Relaxed structures from a DFT study of Mg at the coincidence interface of Mo(001) with TiN(001)

They can include metastable forms and reference structures, such as a clean host or a free molecule. Learned potentials proposed many of the starting structures, and made any amorphous part.

A periodic cell (MgMo73N36Ti36), relaxed in r2SCAN with the first 26 atoms held:
146
Lattice="6.3013 6.3013 0 -6.3013 6.3013 0 -0.3913 -0.3913 23.6406" pbc="T T T"
Ti 0.128 2.231 19.224
N -2.032 6.373 19.151
Ti 2.118 4.221 19.257
N -4.114 4.291 19.339
Ti 0.077 6.375 19.267
Ti -2.03 8.482 19.267
Ti 2.101 8.51 19.252
Ti 0.106 10.506 19.252
Ti -2.035 4.213 19.351
N 0.045 4.298 19.352
N 4.235 4.281 19.358
N 2.178 6.338 19.358
Ti -4.191 6.37 19.351
Ti 4.269 6.372 19.354
N 0.043 8.448 19.354
N -4.107 8.45 19.352
N 0.029 0.049 19.465
N -2.054 2.132 19.465
Mo -3.588 4.816 21.495
Mo -0.289 4.812 21.5
Mo 2.977 5.08 21.509
Mo -3.592 8.115 21.5
Mo -0.277 8.128 21.508
Mo -0.518 1.585 21.584
Mo 3.044 7.966 21.555
Mo -0.438 11.449 21.555
Mo 0.067 2.17 0.993
Mo -3.089 5.316 0.983
Mo 0.053 5.319 0.973
Mo 3.193 5.297 0.983
Mo -3.084 8.458 0.975
Mo 0.047 8.452 0.978
Mo 3.19 8.468 0.995
Mo 0.063 11.596 0.995
Mo -1.522 3.743 2.528
Mo 1.632 3.735 2.52
Mo -4.663 6.882 2.528
Mo -1.519 6.886 2.504
Mo 1.623 6.882 2.523
Mo -1.523 10.028 2.523
Mo 1.628 10.033 2.531
Mo 4.779 6.882 2.575
Mo 0.055 2.161 4.121
Mo -3.097 5.309 4.148
Mo 0.053 5.318 4.13
Mo 3.202 5.306 4.147
Mo -3.088 8.459 4.131
Mo 3.196 8.46 4.139
Mo 0.055 11.601 4.138
Mo 0.053 8.459 4.151
Mo -1.531 3.742 5.675
Mo 1.639 3.744 5.673
Mo -4.665 6.875 5.675
Mo -1.521 6.886 5.69
Mo 1.629 6.885 5.695
Mo 4.768 6.873 5.69
Mo -1.52 10.035 5.695
Mo 1.627 10.033 5.697
Mo 0.054 2.159 7.191
Mo -3.096 5.309 7.307
Mo 0.054 5.344 7.281
Mo 3.204 5.308 7.301
Mo -3.062 8.46 7.281
Mo 0.052 8.458 7.298
Mo 3.17 8.461 7.281
Mo 0.055 11.577 7.281
Mo -1.405 3.62 8.736
Mo 1.517 3.621 8.736
Mo -4.787 7 8.735
Mo 4.894 6.999 8.74
Mo -1.598 6.807 8.865
Mo 1.706 6.806 8.867
Mo -1.6 10.114 8.869
Mo 1.708 10.111 8.864
Mg 0.053 8.461 10.205
Mo 0.054 2.156 10.57
Mo 0.059 5.602 10.583
Mo -2.809 8.462 10.578
Mo 2.91 8.46 10.588
Mo 0.058 11.318 10.585
Mo -2.18 4.39 11.005
Mo 2.288 4.393 11.007
Mo -4.018 6.226 11.007
Mo 4.128 6.23 11.013
N 0.057 6.344 12.788
N -2.06 8.461 12.784
N 2.175 8.459 12.804
N 0.055 10.58 12.806
N 0.054 2.157 12.898
Ti 0.054 0.108 12.978
Ti -1.995 2.159 12.978
Ti 2.106 2.163 12.981
Ti -4.207 4.197 12.986
Ti 0.059 4.209 12.979
N -2.046 4.261 13.022
N 2.159 4.262 13.03
N -4.145 6.359 13.023
Ti -1.981 6.423 12.974
Ti 2.097 6.421 12.984
N 4.257 6.36 13.037
Ti 0.058 8.461 12.988
Ti -1.984 10.5 12.982
Ti -2.047 4.26 15.044
Ti -4.145 6.357 15.044
N -2.045 6.361 15.037
Ti 0.06 6.356 15.04
Ti -2.046 8.465 15.04
N 0.058 8.463 15.026
N 0.057 0.056 15.088
N -2.048 2.16 15.086
Ti 0.055 2.159 15.13
N -4.143 4.261 15.066
N 0.056 4.264 15.074
Ti 2.16 4.263 15.064
N 4.259 4.262 15.066
N 2.159 6.363 15.067
Ti 4.257 6.359 15.064
N -4.141 8.46 15.073
Ti 2.162 8.461 15.065
Ti 0.056 10.567 15.066
Ti 0.045 8.45 17.144
Ti 0.04 0.059 17.249
Ti -2.045 2.142 17.25
N 0.057 2.161 17.191
N -2.045 4.249 17.206
Ti -4.124 4.281 17.191
Ti 0.038 4.281 17.199
N 2.159 4.262 17.184
Ti 4.257 4.291 17.21
N -4.156 6.36 17.206
Ti -2.053 6.352 17.19
N 0.064 6.361 17.178
Ti 2.186 6.361 17.209
N 4.262 6.366 17.226
Ti -4.125 8.443 17.198
N -2.043 8.47 17.177
N 2.161 8.463 17.181
N 0.058 10.565 17.181
Mo -1.913 6.492 22.943
Mo 1.24 3.344 22.991
Mo -1.91 3.366 23.027
Mo -5.04 6.495 23.027
Mo 1.22 6.497 22.986
Mo -1.907 9.625 22.987
Mo 1.23 9.633 22.996
Mo 4.383 6.487 23.175

A periodic cell (MgMo73N36Ti36), relaxed in r2SCAN with the first 26 atoms held:
146
Lattice="6.3013 6.3013 0 -6.3013 6.3013 0 -0.3913 -0.3913 23.6406" pbc="T T T"
Ti 0.128 2.231 19.224
N -2.032 6.373 19.151
Ti 2.118 4.221 19.257
N -4.114 4.291 19.339
Ti 0.077 6.375 19.267
Ti -2.03 8.482 19.267
Ti 2.101 8.51 19.252
Ti 0.106 10.506 19.252
Ti -2.035 4.213 19.351
N 0.045 4.298 19.352
N 4.235 4.281 19.358
N 2.178 6.338 19.358
Ti -4.191 6.37 19.351
Ti 4.269 6.372 19.354
N 0.043 8.448 19.354
N -4.107 8.45 19.352
N 0.029 0.049 19.465
N -2.054 2.132 19.465
Mo -3.588 4.816 21.495
Mo -0.289 4.812 21.5
Mo 2.977 5.08 21.509
Mo -3.592 8.115 21.5
Mo -0.277 8.128 21.508
Mo -0.518 1.585 21.584
Mo 3.044 7.966 21.555
Mo -0.438 11.449 21.555
Mo 0.073 2.176 0.987
Mo -3.082 5.322 0.973
Mo 0.06 5.327 0.966
Mo 3.199 5.302 0.977
Mo -3.075 8.463 0.968
Mo 0.054 8.458 0.966
Mo 3.196 8.473 0.989
Mo 0.07 11.599 0.989
Mo 1.641 3.744 2.504
Mo -1.513 3.751 2.513
Mo -4.655 6.89 2.513
Mo -1.511 6.893 2.502
Mo 1.631 6.891 2.521
Mo -1.513 10.035 2.52
Mo 1.637 10.041 2.529
Mo 4.787 6.889 2.56
Mo 0.066 2.169 4.11
Mo -3.085 5.319 4.126
Mo 0.065 5.326 4.115
Mo 3.214 5.316 4.128
Mo -3.079 8.468 4.115
Mo 0.064 8.467 4.119
Mo 3.208 8.47 4.123
Mo 0.066 11.611 4.123
Mo -1.514 3.748 5.642
Mo 1.646 3.75 5.638
Mo -4.657 6.889 5.642
Mo -1.511 6.894 5.69
Mo 1.644 6.894 5.692
Mo 4.785 6.888 5.659
Mo -1.51 10.047 5.693
Mo 1.641 10.045 5.695
Mo 0.067 2.17 7.205
Mo 0.064 8.469 7.226
Mo -3.082 5.321 7.279
Mo 3.217 5.318 7.277
Mo 0.067 5.354 7.269
Mo -3.051 8.47 7.267
Mo 3.183 8.47 7.268
Mo 0.067 11.588 7.269
Mo -1.438 3.677 8.669
Mo 1.575 3.675 8.667
Mo -4.727 6.965 8.668
Mo 4.855 6.96 8.672
Mo -1.572 6.833 8.882
Mo 1.704 6.826 8.88
Mo -1.579 10.109 8.881
Mo 1.71 10.112 8.876
Mo 0.072 8.476 9.975
Mo 2.948 8.465 10.55
Mo 0.063 11.356 10.544
Mo 0.066 5.589 10.557
Mo -2.823 8.468 10.55
Mg 0.062 2.165 10.711
Mo -2.188 4.41 10.993
Mo 2.308 4.414 10.998
Mo -3.995 6.215 10.995
Mo 4.117 6.217 11.002
Ti 0.062 8.463 12.62
N 0.061 6.345 12.819
N -2.059 8.464 12.815
N 2.181 8.462 12.835
N 0.059 10.584 12.837
N 0.056 2.159 12.94
Ti 0.061 0.107 13.011
Ti -1.995 2.164 13.011
Ti 2.114 2.165 13.014
Ti -4.212 4.192 12.999
Ti 0.062 4.217 13.014
N -2.047 4.271 13.012
N 2.169 4.271 13.022
N -4.134 6.357 13.013
Ti -1.97 6.434 12.987
Ti 2.094 6.433 13
N 4.255 6.358 13.025
Ti -1.97 10.496 12.998
Ti -2.038 4.256 15.039
Ti -4.148 6.365 15.039
N -2.043 6.362 15.04
N 0.061 8.465 15.028
N -2.055 2.162 15.099
Ti 0.06 2.163 15.139
N -4.139 4.265 15.069
N 0.057 4.278 15.086
Ti 2.155 4.258 15.057
N 4.261 4.266 15.07
N -6.242 6.35 15.1
Ti 0.062 6.389 15.053
N 2.164 6.364 15.071
Ti 4.266 6.368 15.057
N -4.126 8.461 15.085
Ti -2.014 8.467 15.053
Ti 2.133 8.466 15.08
Ti 0.06 10.537 15.08
Ti 0.043 0.057 17.246
Ti -2.047 2.145 17.246
N 0.057 2.161 17.205
Ti -4.124 4.28 17.184
N -2.044 4.251 17.21
Ti 0.04 4.284 17.196
N 2.16 4.263 17.188
Ti 4.26 4.289 17.203
N -4.154 6.361 17.21
Ti -2.051 6.355 17.188
N 0.065 6.366 17.181
Ti 2.185 6.364 17.202
N 4.263 6.367 17.229
Ti -4.122 8.444 17.195
N -2.038 8.471 17.181
Ti 0.047 8.451 17.201
N 2.159 8.464 17.185
N 0.06 10.563 17.185
Mo -1.909 6.496 22.943
Mo 1.245 3.347 22.983
Mo -1.907 3.371 23.021
Mo -5.035 6.499 23.02
Mo 1.225 6.5 22.985
Mo -1.904 9.63 22.985
Mo 1.235 9.638 22.997
Mo 4.386 6.49 23.169

A periodic cell (MgMo73N36Ti36), relaxed in r2SCAN with the first 26 atoms held:
146
Lattice="6.3013 6.3013 0 -6.3013 6.3013 0 -0.3913 -0.3913 23.6406" pbc="T T T"
Ti 0.128 2.231 19.224
N -2.032 6.373 19.151
Ti 2.118 4.221 19.257
N -4.114 4.291 19.339
Ti 0.077 6.375 19.267
Ti -2.03 8.482 19.267
Ti 2.101 8.51 19.252
Ti 0.106 10.506 19.252
Ti -2.035 4.213 19.351
N 0.045 4.298 19.352
N 4.235 4.281 19.358
N 2.178 6.338 19.358
Ti -4.191 6.37 19.351
Ti 4.269 6.372 19.354
N 0.043 8.448 19.354
N -4.107 8.45 19.352
N 0.029 0.049 19.465
N -2.054 2.132 19.465
Mo -3.588 4.816 21.495
Mo -0.289 4.812 21.5
Mo 2.977 5.08 21.509
Mo -3.592 8.115 21.5
Mo -0.277 8.128 21.508
Mo -0.518 1.585 21.584
Mo 3.044 7.966 21.555
Mo -0.438 11.449 21.555
Mo 0.067 2.176 0.986
Mo -3.087 5.323 0.97
Mo 0.054 5.327 0.966
Mo 3.194 5.302 0.972
Mo -3.083 8.464 0.969
Mo 0.048 8.459 0.966
Mo 3.191 8.474 0.99
Mo 0.065 11.601 0.989
Mo 1.633 3.743 2.51
Mo -1.521 3.751 2.518
Mo -4.663 6.89 2.52
Mo -1.518 6.894 2.498
Mo 1.625 6.891 2.515
Mo -1.521 10.037 2.517
Mo 1.63 10.043 2.526
Mo 4.781 6.892 2.568
Mo 0.058 2.171 4.105
Mo -3.095 5.32 4.118
Mo 0.055 5.327 4.122
Mo 3.205 5.317 4.118
Mo -3.088 8.47 4.123
Mo 0.055 8.472 4.122
Mo 3.199 8.471 4.132
Mo 0.056 11.614 4.127
Mo -1.524 3.753 5.653
Mo 1.636 3.754 5.652
Mo -4.666 6.89 5.66
Mo -1.523 6.893 5.67
Mo 1.635 6.892 5.672
Mo 4.773 6.889 5.676
Mo -1.521 10.053 5.684
Mo 1.632 10.05 5.687
Mo 0.056 2.168 7.179
Mo 0.053 8.47 7.219
Mo -3.09 5.327 7.269
Mo 3.204 5.325 7.266
Mo 0.056 5.355 7.262
Mo -3.058 8.475 7.275
Mo 3.17 8.474 7.275
Mo 0.057 11.586 7.268
Mo -1.412 3.615 8.74
Mo 1.526 3.615 8.742
Mo -4.797 7.009 8.744
Mo 4.914 7.011 8.75
Mo -1.631 6.799 8.816
Mo 1.748 6.795 8.814
Mo -1.602 10.133 8.854
Mo 1.716 10.133 8.852
Mo 0.058 8.478 9.938
Mo 0.056 2.172 10.539
Mo 0.059 11.201 10.65
Mg 0.058 5.691 10.677
Mo -2.648 8.445 10.69
Mo 2.758 8.442 10.693
Mo -2.292 4.299 10.987
Mo 2.408 4.304 10.99
Mo -4.02 6.229 10.992
Mo 4.135 6.233 10.999
Ti 0.06 8.491 12.613
N -2.051 8.45 12.84
N 0.057 10.58 12.846
N 0.056 2.158 12.893
N 0.059 6.365 12.919
N 2.168 8.449 12.854
Ti 0.057 0.113 12.986
Ti -1.982 2.154 12.992
Ti 2.096 2.156 12.995
Ti -4.193 4.207 13.012
Ti 0.061 4.218 13.013
N -2.04 4.255 13.018
N 2.158 4.256 13.027
N -4.143 6.355 13.02
Ti -1.966 6.392 12.995
Ti 2.086 6.392 13.005
N 4.26 6.356 13.033
Ti -1.994 10.512 13.009
Ti -2.038 4.253 15.045
Ti -4.15 6.359 15.049
N -2.045 6.356 15.044
Ti -2.013 8.46 15.039
N 0.059 8.466 15.03
N -2.054 2.157 15.093
Ti 0.058 2.155 15.127
N -4.138 4.259 15.073
N 0.057 4.262 15.081
Ti 2.154 4.255 15.063
N 4.258 4.26 15.074
N -6.243 6.35 15.092
Ti 0.062 6.386 15.071
N 2.163 6.359 15.073
Ti 4.264 6.363 15.067
N -4.13 8.457 15.08
Ti 2.13 8.458 15.065
Ti 0.059 10.542 15.082
Ti 0.04 0.056 17.248
Ti -2.048 2.141 17.246
N 0.056 2.158 17.194
N -2.044 4.248 17.208
Ti -4.125 4.278 17.186
Ti 0.038 4.277 17.203
N 2.159 4.261 17.186
Ti 4.26 4.288 17.202
N -4.155 6.359 17.209
Ti -2.05 6.354 17.191
N 0.065 6.365 17.195
Ti 2.186 6.363 17.207
N 4.263 6.365 17.228
Ti -4.122 8.441 17.197
Ti 0.046 8.449 17.201
N -2.04 8.469 17.18
N 2.159 8.462 17.182
N 0.059 10.563 17.186
Mo -1.913 6.495 22.94
Mo 1.241 3.348 22.985
Mo -1.909 3.371 23.023
Mo -5.038 6.499 23.022
Mo 1.221 6.501 22.981
Mo -1.907 9.629 22.984
Mo 1.231 9.639 22.995
Mo 4.383 6.49 23.173

A periodic cell (MgMo73N36Ti36), relaxed in r2SCAN with the first 26 atoms held:
146
Lattice="6.3013 6.3013 0 -6.3013 6.3013 0 -0.3913 -0.3913 23.6406" pbc="T T T"
Ti 0.128 2.231 19.224
N -2.032 6.373 19.151
Ti 2.118 4.221 19.257
N -4.114 4.291 19.339
Ti 0.077 6.375 19.267
Ti -2.03 8.482 19.267
Ti 2.101 8.51 19.252
Ti 0.106 10.506 19.252
Ti -2.035 4.213 19.351
N 0.045 4.298 19.352
N 4.235 4.281 19.358
N 2.178 6.338 19.358
Ti -4.191 6.37 19.351
Ti 4.269 6.372 19.354
N 0.043 8.448 19.354
N -4.107 8.45 19.352
N 0.029 0.049 19.465
N -2.054 2.132 19.465
Mo -3.588 4.816 21.495
Mo -0.289 4.812 21.5
Mo 2.977 5.08 21.509
Mo -3.592 8.115 21.5
Mo -0.277 8.128 21.508
Mo -0.518 1.585 21.584
Mo 3.044 7.966 21.555
Mo -0.438 11.449 21.555
Mo 0.063 2.171 0.986
Mo -3.092 5.317 0.97
Mo 0.049 5.321 0.968
Mo 3.19 5.296 0.972
Mo -3.086 8.458 0.969
Mo 0.043 8.452 0.967
Mo 3.186 8.468 0.99
Mo 0.059 11.596 0.99
Mo -1.527 3.744 2.518
Mo 1.627 3.735 2.512
Mo -4.669 6.885 2.52
Mo -1.526 6.886 2.501
Mo 1.618 6.884 2.516
Mo -1.528 10.029 2.518
Mo 1.623 10.035 2.524
Mo 4.775 6.883 2.566
Mo 0.049 2.161 4.104
Mo -3.104 5.31 4.118
Mo 0.047 5.317 4.123
Mo 3.196 5.307 4.118
Mo -3.098 8.46 4.119
Mo 0.043 8.46 4.123
Mo 3.19 8.461 4.131
Mo 0.048 11.604 4.132
Mo -1.537 3.739 5.654
Mo 1.627 3.742 5.659
Mo -4.676 6.878 5.66
Mo -1.534 6.883 5.681
Mo 1.627 6.881 5.673
Mo 4.762 6.879 5.67
Mo -1.534 10.039 5.684
Mo 1.624 10.037 5.677
Mo 0.049 2.16 7.178
Mo 0.042 8.459 7.219
Mo -3.108 5.309 7.268
Mo 0.044 5.347 7.276
Mo 3.191 5.311 7.264
Mo -3.068 8.461 7.268
Mo 3.163 8.46 7.26
Mo 0.044 11.575 7.277
Mo -1.396 3.629 8.742
Mo 1.509 3.605 8.745
Mo -4.792 7.018 8.744
Mo 4.906 6.991 8.745
Mo 1.725 6.767 8.816
Mo 1.728 10.156 8.817
Mo -1.612 6.804 8.857
Mo -1.616 10.119 8.856
Mo 0.053 8.464 9.93
Mo 0.033 2.156 10.544
Mo -2.69 8.465 10.643
Mo 0.082 5.764 10.699
Mg 2.831 8.461 10.675
Mo 0.074 11.167 10.693
Mo 2.289 4.388 10.993
Mo -2.083 4.504 10.987
Mo 4.217 6.119 10.997
Mo -4.016 6.234 10.991
Ti 0.033 8.465 12.61
N 0.072 6.354 12.841
N -2.06 8.463 12.826
N 0.055 2.158 12.895
N 2.159 8.459 12.935
N 0.069 10.572 12.854
Ti 0.064 0.122 12.992
Ti -2.004 2.161 13.01
Ti 2.106 2.163 12.99
Ti -4.173 4.186 13.005
Ti 0.067 4.198 12.995
N -2.035 4.259 13.018
N 2.166 4.262 13.029
N -4.137 6.362 13.02
Ti -1.989 6.412 12.999
Ti 2.131 6.437 13.006
N 4.266 6.365 13.032
Ti -1.99 10.516 13.01
Ti -2.037 4.255 15.045
Ti -4.145 6.364 15.047
N -2.04 6.358 15.044
Ti 0.066 6.39 15.04
N 0.057 8.464 15.03
N -2.043 2.161 15.093
Ti 0.066 2.162 15.127
N -4.137 4.265 15.073
N 0.059 4.275 15.081
Ti 2.157 4.257 15.067
N 4.264 4.268 15.074
N -6.24 6.351 15.094
N 2.166 6.362 15.074
Ti 4.267 6.367 15.064
N -4.129 8.46 15.078
Ti -2.02 8.466 15.056
Ti 2.132 8.464 15.093
Ti 0.064 10.536 15.065
Ti 0.043 0.057 17.247
N 0.059 2.16 17.194
N -2.042 4.25 17.208
Ti -4.125 4.28 17.189
Ti 0.041 4.283 17.197
N 2.161 4.263 17.187
Ti 4.261 4.288 17.203
N -4.153 6.36 17.209
Ti -2.05 6.355 17.187
N 0.067 6.365 17.18
Ti 2.186 6.364 17.207
N 4.265 6.367 17.227
Ti -4.123 8.443 17.198
N -2.039 8.47 17.183
Ti 0.046 8.451 17.201
N 2.16 8.464 17.197
N 0.06 10.563 17.182
Ti -2.041 2.144 17.252
Mo -1.915 6.493 22.944
Mo 1.24 3.344 22.986
Mo -1.912 3.368 23.023
Mo -5.04 6.497 23.023
Mo 1.218 6.497 22.982
Mo -1.909 9.628 22.985
Mo 1.229 9.637 22.993
Mo 4.38 6.488 23.172

A periodic cell (MgMo73N36Ti36), relaxed in r2SCAN with the first 26 atoms held:
146
Lattice="6.3013 6.3013 0 -6.3013 6.3013 0 -0.3913 -0.3913 23.6406" pbc="T T T"
Ti 0.128 2.231 19.224
N -2.032 6.373 19.151
Ti 2.118 4.221 19.257
N -4.114 4.291 19.339
Ti 0.077 6.375 19.267
Ti -2.03 8.482 19.267
Ti 2.101 8.51 19.252
Ti 0.106 10.506 19.252
Ti -2.035 4.213 19.351
N 0.045 4.298 19.352
N 4.235 4.281 19.358
N 2.178 6.338 19.358
Ti -4.191 6.37 19.351
Ti 4.269 6.372 19.354
N 0.043 8.448 19.354
N -4.107 8.45 19.352
N 0.029 0.049 19.465
N -2.054 2.132 19.465
Mo -3.588 4.816 21.495
Mo -0.289 4.812 21.5
Mo 2.977 5.08 21.509
Mo -3.592 8.115 21.5
Mo -0.277 8.128 21.508
Mo -0.518 1.585 21.584
Mo 3.044 7.966 21.555
Mo -0.438 11.449 21.555
Mo 0.07 2.173 0.987
Mo -3.087 5.319 0.968
Mo 0.057 5.324 0.969
Mo 3.195 5.298 0.975
Mo -3.079 8.461 0.971
Mo 0.05 8.455 0.968
Mo 3.191 8.47 0.987
Mo 0.065 11.597 0.986
Mo -1.521 3.745 2.518
Mo 1.634 3.738 2.517
Mo -4.661 6.884 2.518
Mo -1.516 6.889 2.507
Mo 1.626 6.885 2.521
Mo -1.519 10.03 2.522
Mo 1.631 10.035 2.542
Mo 4.782 6.885 2.579
Mo 0.058 2.163 4.114
Mo -3.094 5.312 4.098
Mo 0.059 5.324 4.12
Mo 3.207 5.311 4.129
Mo -3.082 8.464 4.122
Mo 0.061 8.466 4.133
Mo 3.198 8.467 4.117
Mo 0.061 11.603 4.117
Mo -1.523 3.739 5.651
Mo 1.638 3.742 5.665
Mo -4.667 6.881 5.651
Mo -1.514 6.89 5.68
Mo 1.636 6.88 5.691
Mo 4.775 6.877 5.693
Mo -1.524 10.041 5.691
Mo 1.637 10.041 5.716
Mo 0.06 2.164 7.189
Mo -3.038 5.366 7.176
Mo 3.185 8.434 7.239
Mo 0.032 11.59 7.239
Mo 0.074 5.345 7.279
Mo 3.201 5.301 7.28
Mo -3.06 8.478 7.278
Mo 0.046 8.452 7.261
Mo -1.413 3.599 8.728
Mo 1.499 3.602 8.741
Mo -4.805 6.991 8.727
Mo 4.901 7.003 8.76
Mo -1.61 6.795 8.88
Mo 1.743 6.778 8.87
Mo -1.627 10.147 8.872
Mg 1.893 10.296 8.952
Mo 0.079 8.484 9.935
Mo 0.056 2.153 10.561
Mo 0.058 5.672 10.608
Mo -2.735 8.459 10.605
Mo 2.809 8.424 10.731
Mo 0.023 11.21 10.733
Mo -2.151 4.381 11.009
Mo 2.278 4.382 11.006
Mo 4.113 6.215 11.018
Mo -4.023 6.252 11.011
Ti 0.065 8.468 12.496
N 0.057 6.356 12.822
N -2.048 8.46 12.819
N 0.055 2.157 12.902
N 2.163 8.459 12.852
N 0.056 10.566 12.853
Ti 0.049 0.118 12.986
Ti -1.985 2.152 12.986
Ti 2.101 2.161 12.98
Ti -4.194 4.208 13.01
Ti 0.058 4.202 12.979
N -2.043 4.259 13.031
N 2.159 4.261 13.033
N -4.146 6.362 13.031
Ti -1.979 6.425 13
Ti 2.099 6.41 13.015
Ti -1.993 10.502 13.014
N 4.252 6.354 13.053
N -2.045 6.36 15.043
N 0.059 8.463 15.037
N -2.055 2.159 15.094
Ti 0.056 2.16 15.128
N -4.141 4.263 15.072
Ti -2.038 4.257 15.055
N 0.056 4.273 15.078
Ti 2.152 4.254 15.07
N 4.257 4.262 15.075
N -6.244 6.35 15.094
Ti -4.146 6.365 15.055
Ti 0.058 6.39 15.053
N 2.159 6.36 15.075
Ti 4.261 6.362 15.082
N -4.132 8.459 15.078
Ti -2.014 8.463 15.052
Ti 2.13 8.462 15.062
Ti 0.056 10.533 15.062
Ti 0.041 0.055 17.248
Ti -2.048 2.144 17.248
N 0.056 2.159 17.193
Ti -4.127 4.278 17.184
N -2.045 4.25 17.21
Ti 0.039 4.281 17.199
N 2.158 4.262 17.188
Ti 4.261 4.286 17.199
N -4.155 6.36 17.21
Ti -2.049 6.355 17.183
N 0.065 6.365 17.184
Ti 2.182 6.364 17.198
N 4.262 6.366 17.231
Ti -4.124 8.443 17.199
N -2.04 8.471 17.183
Ti 0.046 8.45 17.204
N 2.158 8.463 17.182
N 0.059 10.562 17.182
Mo -1.912 6.495 22.945
Mo 1.241 3.346 22.987
Mo -1.909 3.369 23.024
Mo -5.039 6.498 23.024
Mo 1.222 6.498 22.986
Mo -1.907 9.629 22.987
Mo 1.232 9.637 23.006
Mo 4.383 6.488 23.178

A periodic cell (MgMo73N36Ti36), relaxed in r2SCAN with the first 26 atoms held:
146
Lattice="6.3013 6.3013 0 -6.3013 6.3013 0 -0.3913 -0.3913 23.6406" pbc="T T T"
Ti 0.128 2.231 19.224
N -2.032 6.373 19.151
Ti 2.118 4.221 19.257
N -4.114 4.291 19.339
Ti 0.077 6.375 19.267
Ti -2.03 8.482 19.267
Ti 2.101 8.51 19.252
Ti 0.106 10.506 19.252
Ti -2.035 4.213 19.351
N 0.045 4.298 19.352
N 4.235 4.281 19.358
N 2.178 6.338 19.358
Ti -4.191 6.37 19.351
Ti 4.269 6.372 19.354
N 0.043 8.448 19.354
N -4.107 8.45 19.352
N 0.029 0.049 19.465
N -2.054 2.132 19.465
Mo -3.588 4.816 21.495
Mo -0.289 4.812 21.5
Mo 2.977 5.08 21.509
Mo -3.592 8.115 21.5
Mo -0.277 8.128 21.508
Mo -0.518 1.585 21.584
Mo 3.044 7.966 21.555
Mo -0.438 11.449 21.555
Mo 0.07 2.169 0.987
Mo -3.086 5.317 0.975
Mo 0.056 5.32 0.964
Mo 3.195 5.296 0.971
Mo -3.079 8.456 0.97
Mo 0.05 8.451 0.968
Mo 3.192 8.469 0.987
Mo 0.067 11.593 0.99
Mo -1.519 3.743 2.533
Mo 1.634 3.737 2.51
Mo -4.66 6.882 2.524
Mo -1.516 6.884 2.504
Mo 1.626 6.883 2.532
Mo -1.518 10.026 2.523
Mo 1.632 10.032 2.53
Mo 4.781 6.883 2.566
Mo 0.059 2.16 4.113
Mo -3.09 5.308 4.129
Mo 0.061 5.318 4.107
Mo 3.207 5.306 4.1
Mo -3.082 8.457 4.122
Mo 0.062 8.453 4.133
Mo 3.199 8.456 4.116
Mo 0.061 11.598 4.13
Mo 1.638 3.741 5.649
Mo -1.524 3.742 5.678
Mo -4.663 6.878 5.665
Mo -1.523 6.883 5.687
Mo 1.641 6.878 5.712
Mo 4.778 6.88 5.667
Mo -1.514 10.032 5.683
Mo 1.635 10.04 5.694
Mo 0.062 2.158 7.188
Mo 0.033 5.333 7.238
Mo 3.261 5.252 7.175
Mo 3.187 8.486 7.238
Mo -3.098 5.317 7.282
Mo -3.058 8.444 7.278
Mo 0.049 8.465 7.26
Mo 0.075 11.579 7.278
Mo 1.499 3.632 8.728
Mo -4.799 7.02 8.739
Mo 4.891 7.021 8.731
Mo -1.397 3.618 8.755
Mo -1.624 6.777 8.871
Mo -1.609 10.127 8.879
Mo 1.746 10.144 8.868
Mg 1.895 6.627 8.95
Mo 0.084 8.441 9.937
Mo 0.054 2.156 10.562
Mo -2.733 8.468 10.605
Mo 0.057 11.253 10.603
Mo 0.027 5.719 10.732
Mo 2.813 8.498 10.73
Mo -2.188 4.404 11.01
Mo 2.283 4.372 11.011
Mo -4.025 6.24 11.004
Mo 4.153 6.239 11.016
Ti 0.066 8.46 12.497
N 0.059 6.36 12.841
N -2.047 8.465 12.819
N 0.055 10.569 12.835
N 0.056 2.159 12.902
N 2.164 8.462 12.852
Ti 0.055 0.116 12.977
Ti -1.984 2.168 12.986
Ti 2.101 2.166 12.98
Ti -4.205 4.211 13.015
Ti 0.053 4.202 12.987
N -2.05 4.27 13.04
N 2.157 4.263 13.038
N -4.143 6.363 13.024
Ti -1.992 6.425 13.003
Ti 2.111 6.413 13.01
N 4.26 6.365 13.043
Ti -1.979 10.503 13.011
N -2.046 6.363 15.046
Ti 0.058 6.392 15.041
N 0.059 8.465 15.037
N -2.055 2.162 15.093
Ti 0.057 2.164 15.129
N -4.143 4.266 15.074
Ti -2.043 4.259 15.061
N 0.056 4.275 15.081
Ti 2.156 4.256 15.071
N 4.259 4.266 15.071
N -6.244 6.352 15.091
Ti -4.151 6.367 15.052
N 2.161 6.363 15.073
Ti 4.266 6.365 15.075
N -4.131 8.462 15.077
Ti -2.014 8.468 15.052
Ti 2.13 8.465 15.064
Ti 0.057 10.535 15.076
Ti 0.041 0.059 17.247
Ti -2.048 2.143 17.248
N 0.055 2.162 17.193
Ti -4.127 4.28 17.18
N -2.044 4.251 17.211
Ti 0.039 4.285 17.201
N 2.159 4.263 17.188
Ti 4.26 4.289 17.194
N -4.155 6.361 17.21
Ti -2.05 6.358 17.185
N 0.065 6.366 17.18
Ti 2.183 6.365 17.2
N 4.262 6.366 17.229
Ti -4.124 8.442 17.199
N -2.039 8.471 17.183
Ti 0.046 8.45 17.204
N 2.158 8.464 17.183
N 0.059 10.564 17.186
Mo -1.913 6.492 22.944
Mo 1.24 3.345 22.988
Mo -1.909 3.367 23.029
Mo -5.037 6.496 23.024
Mo 1.222 6.498 22.994
Mo -1.907 9.627 22.987
Mo 1.233 9.637 22.997
Mo 4.384 6.487 23.174
